Relaxed structures from a DFT study of the reaction Ga* + WCl6(g) → [1 W in Ga's place, with 3 Cl adsorbed]* + GaCl3(g) at a top Ga atom (originally bonded to 3 O) on bare β-Ga2O3(010)

They can include metastable forms and reference structures, such as a clean host or a free molecule. Learned potentials proposed many of the starting structures, and made any amorphous part.

A slab (Cl3Ga47O72W), relaxed in r2SCAN+rVV10 with the first 40 atoms held:
123
Lattice="11.595 0 0 -2.9132 11.8541 0 0 0 27.5" pbc="T T F"
O 1.456 0.069 6.014
O 7.253 0.069 6.014
O 1.499 3.641 6.036
O 7.296 3.641 6.036
O 4.134 3.983 6
O 9.931 3.983 6
O -1.263 7.878 6
O 4.535 7.878 6
O 1.372 8.219 6.035
O 7.17 8.219 6.035
O 1.416 11.791 6.014
O 7.213 11.791 6.014
Ga 1.415 1.8 6.404
Ga 7.213 1.8 6.404
Ga -0.049 4.481 6.366
Ga 5.748 4.481 6.366
Ga 2.92 7.38 6.366
Ga 8.718 7.38 6.366
Ga 1.456 10.06 6.404
Ga 7.253 10.06 6.404
Ga 4.34 0.983 7.488
Ga 10.137 0.983 7.488
Ga 3.006 4.064 7.471
Ga 8.803 4.064 7.471
Ga -0.135 7.796 7.471
Ga 5.663 7.796 7.471
Ga -1.469 10.877 7.488
Ga 4.329 10.877 7.488
O 0.099 5.854 7.574
O 5.896 5.854 7.574
O 2.772 6.006 7.574
O 8.57 6.006 7.574
O 0.068 2.008 7.723
O 5.866 2.008 7.723
O 2.818 2.07 7.684
O 8.616 2.07 7.684
O 0.053 9.79 7.684
O 5.85 9.79 7.684
O 2.803 9.852 7.722
O 8.6 9.852 7.722
O 4.205 4.095 9.015
O 4.295 0.036 9.144
O 10.07 0.001 9.092
O 1.559 3.881 9.143
O 7.39 3.888 9.117
O 9.987 4.102 9.089
O -1.288 7.765 9.055
O 4.477 7.766 9.082
O 1.32 7.98 9.141
O 7.1 7.971 9.131
O -1.442 11.846 9.109
O 4.385 11.832 9.123
Ga 7.128 1.901 9.163
Ga 0.021 4.937 9.22
Ga 5.835 4.91 9.173
Ga 2.858 6.911 9.208
Ga 8.667 6.958 9.177
Ga 7.325 9.945 9.196
Ga 1.551 9.983 9.239
Ga 1.321 1.899 9.267
Ga 3.064 3.975 10.51
Ga -0.106 7.826 10.546
Ga 10.036 0.995 10.631
O 5.825 2.006 10.565
O 2.744 2.074 10.608
Ga 8.853 4.092 10.614
Ga 5.629 7.795 10.6
O 5.906 9.734 10.642
O 8.627 9.901 10.621
Ga 4.369 10.774 10.643
Ga 4.259 1.024 10.723
O 0.022 1.902 10.704
O 8.534 2.102 10.651
O 2.829 5.883 10.715
O 5.877 5.896 10.697
O 8.61 5.989 10.709
O 0.149 9.828 10.67
O 2.739 9.982 10.726
Ga -1.393 10.869 10.657
O 0.069 5.905 10.769
Ga 7.034 2.035 11.952
O 4.233 3.861 12.021
O -1.369 7.99 12.013
O 7.278 0.107 12.086
Ga 7.517 9.919 12.101
O 6.955 11.721 12.065
O 1.53 0.028 12.227
O 7.386 3.875 12.186
O 9.984 4.043 12.198
Ga 5.762 4.863 12.245
O 4.523 7.784 12.179
O 1.438 8.021 12.155
Ga 2.917 6.869 12.325
Ga 8.702 7.001 12.272
O 7.135 8.085 12.297
Ga 1.56 9.992 12.283
O 4.313 0.11 12.389
Ga 0.844 1.843 12.408
O 1.388 3.671 12.418
Ga 0.001 4.954 12.42
Ga -0.055 7.803 13.37
O 3.224 10.046 13.424
Ga 2.995 4.056 13.472
O 6.226 1.679 13.575
Ga 8.727 4.383 13.591
Ga 5.757 7.457 13.602
O 0.073 9.64 13.623
O -0.272 1.619 13.825
O 5.807 5.694 13.798
O 2.829 5.802 13.752
O -0.053 6.092 13.817
O 8.606 6.136 13.808
O 8.372 10.402 13.77
Ga -1.378 10.819 13.793
Ga 10.248 0.207 13.876
W 3.868 11.636 13.933
Ga 4.352 1.197 14.024
O 3.168 2.468 14.275
O 5.574 11.695 14.557
O 5.436 0.091 15.132
Cl 8.721 2.991 15.187
Cl 5.716 8.718 15.299
Cl -0.77 11.841 15.583

A slab (Cl3Ga47O72W), relaxed in r2SCAN+rVV10 with the first 40 atoms held:
123
Lattice="11.595 0 0 -2.9132 11.8541 0 0 0 27.5" pbc="T T F"
O 1.456 0.069 6.014
O 7.253 0.069 6.014
O 1.499 3.641 6.036
O 7.296 3.641 6.036
O 4.134 3.983 6
O 9.931 3.983 6
O -1.263 7.878 6
O 4.535 7.878 6
O 1.372 8.219 6.035
O 7.17 8.219 6.035
O 1.416 11.791 6.014
O 7.213 11.791 6.014
Ga 1.415 1.8 6.404
Ga 7.213 1.8 6.404
Ga -0.049 4.481 6.366
Ga 5.748 4.481 6.366
Ga 2.92 7.38 6.366
Ga 8.718 7.38 6.366
Ga 1.456 10.06 6.404
Ga 7.253 10.06 6.404
Ga 4.34 0.983 7.488
Ga 10.137 0.983 7.488
Ga 3.006 4.064 7.471
Ga 8.803 4.064 7.471
Ga -0.135 7.796 7.471
Ga 5.663 7.796 7.471
Ga -1.469 10.877 7.488
Ga 4.329 10.877 7.488
O 0.099 5.854 7.574
O 5.896 5.854 7.574
O 2.772 6.006 7.574
O 8.57 6.006 7.574
O 0.068 2.008 7.723
O 5.866 2.008 7.723
O 2.818 2.07 7.684
O 8.616 2.07 7.684
O 0.053 9.79 7.684
O 5.85 9.79 7.684
O 2.803 9.852 7.722
O 8.6 9.852 7.722
O 4.196 4.099 9.031
O -1.32 7.766 9.035
O 4.299 0.01 9.104
O 10.089 0.018 9.104
O 1.557 3.893 9.117
O 7.373 3.886 9.147
O 9.989 4.092 9.077
O 4.476 7.758 9.077
O 1.315 7.973 9.127
O 7.091 7.97 9.144
O 4.381 11.832 9.136
O -1.429 11.852 9.102
Ga 7.129 1.892 9.194
Ga 0.018 4.939 9.204
Ga 5.82 4.926 9.19
Ga 2.853 6.915 9.203
Ga 8.647 6.94 9.189
Ga 7.325 9.958 9.207
Ga 1.298 1.903 9.267
Ga 1.588 9.962 9.252
Ga 3.015 4.002 10.506
Ga -0.144 7.844 10.512
Ga 4.241 1.031 10.622
Ga 10.077 1.036 10.642
O 5.824 1.978 10.621
O 2.733 2.086 10.606
Ga 8.848 4.046 10.583
Ga 5.614 7.821 10.59
O 0.157 9.788 10.639
O 8.652 9.868 10.613
Ga -1.374 10.844 10.624
O 0.076 1.917 10.741
O 8.533 2.102 10.658
O 0.021 5.937 10.728
O 2.827 5.91 10.721
O 5.877 5.905 10.728
O 8.579 5.951 10.722
O 5.924 9.752 10.661
O 2.79 9.971 10.737
Ga 4.402 10.853 10.728
O 4.22 3.89 12.02
O -1.374 7.961 12.014
Ga 6.978 1.884 12.065
Ga 7.563 9.939 12.112
O 7.077 11.737 12.055
O 4.211 0.038 12.206
O 7.34 0.106 12.199
O 1.367 3.827 12.201
O 9.916 4.021 12.19
O 4.52 7.833 12.179
O 1.47 8.023 12.173
O -1.355 11.843 12.192
Ga 5.754 4.859 12.278
Ga 2.935 6.882 12.334
Ga 8.69 6.978 12.285
Ga 1.643 9.971 12.29
Ga 1.081 1.893 12.42
O 7.263 3.703 12.371
Ga -0.091 4.976 12.353
O 7.168 8.118 12.358
Ga -0.038 7.766 13.346
Ga 2.881 4.112 13.35
Ga 8.672 4.329 13.608
Ga 5.752 7.509 13.593
O 0.081 9.585 13.622
O 3.027 10.211 13.633
Ga 4.067 1.078 13.732
O 2.769 2.318 13.692
Ga -1.317 10.772 13.709
Ga 10.385 0.29 13.84
O -0.068 1.642 13.832
O 2.894 5.825 13.787
O 5.85 5.753 13.799
O -0.022 6.057 13.792
O 8.634 6.088 13.81
O 8.467 10.424 13.814
O 5.929 1.361 13.878
W 3.98 11.58 14.347
O 5.799 11.788 14.529
Cl 8.699 2.952 15.22
Cl 5.559 8.83 15.251
Cl -0.061 11.832 15.373
O 3.442 11.565 15.961

A slab (Cl3Ga47O72W), relaxed in r2SCAN+rVV10 with the first 40 atoms held:
123
Lattice="11.595 0 0 -2.9132 11.8541 0 0 0 27.5" pbc="T T F"
O 1.456 0.069 6.014
O 7.253 0.069 6.014
O 1.499 3.641 6.036
O 7.296 3.641 6.036
O 4.134 3.983 6
O 9.931 3.983 6
O -1.263 7.878 6
O 4.535 7.878 6
O 1.372 8.219 6.035
O 7.17 8.219 6.035
O 1.416 11.791 6.014
O 7.213 11.791 6.014
Ga 1.415 1.8 6.404
Ga 7.213 1.8 6.404
Ga -0.049 4.481 6.366
Ga 5.748 4.481 6.366
Ga 2.92 7.38 6.366
Ga 8.718 7.38 6.366
Ga 1.456 10.06 6.404
Ga 7.253 10.06 6.404
Ga 4.34 0.983 7.488
Ga 10.137 0.983 7.488
Ga 3.006 4.064 7.471
Ga 8.803 4.064 7.471
Ga -0.135 7.796 7.471
Ga 5.663 7.796 7.471
Ga -1.469 10.877 7.488
Ga 4.329 10.877 7.488
O 0.099 5.854 7.574
O 5.896 5.854 7.574
O 2.772 6.006 7.574
O 8.57 6.006 7.574
O 0.068 2.008 7.723
O 5.866 2.008 7.723
O 2.818 2.07 7.684
O 8.616 2.07 7.684
O 0.053 9.79 7.684
O 5.85 9.79 7.684
O 2.803 9.852 7.722
O 8.6 9.852 7.722
O 4.205 4.093 9.044
O -1.326 7.764 9.038
O 4.453 7.769 9.03
O 1.491 0.007 9.094
O 4.287 0.019 9.104
O 10.09 0.035 9.109
O 1.568 3.893 9.106
O 9.972 4.079 9.085
O 1.292 7.97 9.107
O 7.09 7.971 9.125
O 4.374 11.835 9.136
Ga 7.112 1.894 9.246
O 7.352 3.873 9.189
Ga 0.012 4.917 9.197
Ga 5.817 4.942 9.216
Ga 2.832 6.928 9.183
Ga 8.645 6.935 9.192
Ga 1.555 9.964 9.223
Ga 7.322 9.973 9.21
Ga 1.309 1.916 9.251
Ga 3.03 4.023 10.526
Ga -0.148 7.815 10.52
Ga 5.595 7.842 10.514
Ga 4.24 1.014 10.642
Ga 10.089 1.078 10.634
O 2.741 2.098 10.637
Ga 8.832 4.032 10.604
O 0.137 9.782 10.631
O 5.913 9.757 10.617
O 8.645 9.881 10.612
Ga -1.384 10.846 10.608
O 0.099 1.947 10.721
O 5.861 1.887 10.714
O 8.507 2.088 10.734
O 0.005 5.906 10.723
O 2.806 5.917 10.686
O 8.563 5.942 10.722
O 5.889 5.954 10.745
O 2.744 9.959 10.7
Ga 4.366 10.791 10.669
O 4.282 4.003 12.03
O -1.416 7.949 11.994
O 4.396 7.914 12.028
O 1.381 7.983 12.116
O 7.128 11.786 12.052
O 4.189 0.021 12.203
O 1.442 3.854 12.174
O 9.922 4.006 12.194
Ga 1.53 9.953 12.224
Ga 7.623 10.006 12.155
O -1.351 11.836 12.169
O 4.49 11.798 12.243
Ga 6.909 1.847 12.255
Ga 1.224 1.907 12.35
Ga -0.069 4.941 12.348
Ga 2.877 6.874 12.291
Ga 8.643 6.984 12.278
Ga 5.797 4.998 12.377
O 7.178 8.205 12.36
O 7.229 3.732 12.486
Ga -0.103 7.74 13.338
Ga 2.941 4.119 13.36
Ga 5.629 7.817 13.434
O 2.875 10.184 13.545
O 2.917 2.311 13.646
Ga 8.72 4.329 13.637
O 0.035 9.554 13.618
Ga 4.249 1.068 13.749
Ga -1.279 10.823 13.726
Ga 10.499 0.442 13.806
O 0.085 1.747 13.785
O 2.841 5.847 13.768
O -0.079 6.03 13.787
O 5.734 6.085 13.809
O 8.554 6.089 13.791
O 8.497 10.514 13.849
O 6.065 1.269 13.874
O 5.372 9.547 14.102
W 4.364 11.077 14.097
O 8.803 0.226 14.446
Cl 8.886 3.124 15.365
Cl 0.001 11.848 15.361
Cl 3.616 11.274 16.236

A slab (Cl3Ga47O72W), relaxed in r2SCAN+rVV10 with the first 40 atoms held:
123
Lattice="11.595 0 0 -2.9132 11.8541 0 0 0 27.5" pbc="T T F"
O 1.456 0.069 6.014
O 7.253 0.069 6.014
O 1.499 3.641 6.036
O 7.296 3.641 6.036
O 4.134 3.983 6
O 9.931 3.983 6
O -1.263 7.878 6
O 4.535 7.878 6
O 1.372 8.219 6.035
O 7.17 8.219 6.035
O 1.416 11.791 6.014
O 7.213 11.791 6.014
Ga 1.415 1.8 6.404
Ga 7.213 1.8 6.404
Ga -0.049 4.481 6.366
Ga 5.748 4.481 6.366
Ga 2.92 7.38 6.366
Ga 8.718 7.38 6.366
Ga 1.456 10.06 6.404
Ga 7.253 10.06 6.404
Ga 4.34 0.983 7.488
Ga 10.137 0.983 7.488
Ga 3.006 4.064 7.471
Ga 8.803 4.064 7.471
Ga -0.135 7.796 7.471
Ga 5.663 7.796 7.471
Ga -1.469 10.877 7.488
Ga 4.329 10.877 7.488
O 0.099 5.854 7.574
O 5.896 5.854 7.574
O 2.772 6.006 7.574
O 8.57 6.006 7.574
O 0.068 2.008 7.723
O 5.866 2.008 7.723
O 2.818 2.07 7.684
O 8.616 2.07 7.684
O 0.053 9.79 7.684
O 5.85 9.79 7.684
O 2.803 9.852 7.722
O 8.6 9.852 7.722
O 4.206 4.093 9.044
O -1.326 7.764 9.037
O 4.454 7.768 9.031
O 1.49 0.006 9.095
O 4.286 0.019 9.104
O 10.089 0.035 9.108
O 1.568 3.893 9.105
O 9.973 4.079 9.084
O 1.291 7.97 9.107
O 7.09 7.971 9.126
O 4.373 11.835 9.137
Ga 7.111 1.894 9.247
O 7.352 3.873 9.188
Ga 0.013 4.917 9.197
Ga 5.818 4.943 9.217
Ga 2.833 6.929 9.183
Ga 8.645 6.936 9.191
Ga 1.553 9.963 9.223
Ga 7.321 9.973 9.21
Ga 1.308 1.916 9.252
Ga 3.031 4.022 10.525
Ga -0.149 7.814 10.521
Ga 5.595 7.842 10.516
Ga 4.238 1.014 10.641
Ga 10.087 1.078 10.633
O 2.74 2.099 10.637
Ga 8.834 4.032 10.601
O 0.135 9.782 10.631
O 5.911 9.758 10.618
O 8.642 9.88 10.612
Ga -1.387 10.846 10.609
O 0.097 1.946 10.722
O 5.859 1.887 10.714
O 8.506 2.089 10.732
O 0.003 5.906 10.724
O 2.804 5.916 10.686
O 8.562 5.941 10.72
O 5.888 5.953 10.747
O 2.742 9.959 10.7
Ga 4.364 10.791 10.669
O 4.279 4.003 12.031
O -1.419 7.948 11.994
O 4.393 7.914 12.027
O 1.377 7.982 12.116
O 7.124 11.786 12.052
O 4.185 0.021 12.202
O 1.437 3.852 12.176
O 9.918 4.006 12.194
Ga 1.526 9.953 12.224
Ga 7.616 10.005 12.153
O -1.354 11.836 12.169
O 4.486 11.798 12.244
Ga 6.903 1.846 12.258
Ga -0.072 4.94 12.35
Ga 2.874 6.873 12.291
Ga 8.639 6.983 12.276
Ga 1.219 1.906 12.351
Ga 5.794 4.997 12.38
O 7.173 8.203 12.357
O 7.223 3.729 12.492
Ga -0.107 7.739 13.338
Ga 2.936 4.118 13.36
Ga 5.624 7.816 13.434
O 2.872 10.183 13.545
O 2.914 2.311 13.646
Ga 8.716 4.328 13.637
O 0.031 9.554 13.618
Ga 4.243 1.066 13.75
Ga -1.284 10.821 13.725
Ga 10.495 0.44 13.807
O 0.081 1.744 13.787
O 2.833 5.846 13.768
O -0.087 6.03 13.788
O 5.726 6.085 13.811
O 8.544 6.087 13.788
O 8.492 10.512 13.848
O 6.06 1.264 13.876
O 5.369 9.548 14.101
W 4.359 11.077 14.099
O 8.798 0.226 14.446
Cl 8.893 3.127 15.367
Cl -0.005 11.847 15.361
Cl 3.612 11.27 16.238
